Relaxed crystal structures

AlRhO2 (R-3m), relaxed in r2SCAN:
{"group": "R-3m", "cell": {"a": 2.775, "c": 18.078}, "sites": [["Rh", "3a", 0, 0, 0], ["Al", "3b", 0, 0, 0.5], ["O", "6c", 0, 0, 0.1127]]}

Al2SiO (R-3m), relaxed in r2SCAN:
{"group": "R-3m", "cell": {"a": 3.877, "c": 17.05}, "sites": [["O", "3a", 0, 0, 0], ["Si", "3b", 0, 0, 0.5], ["Al", "6c", 0, 0, 0.0987]]}
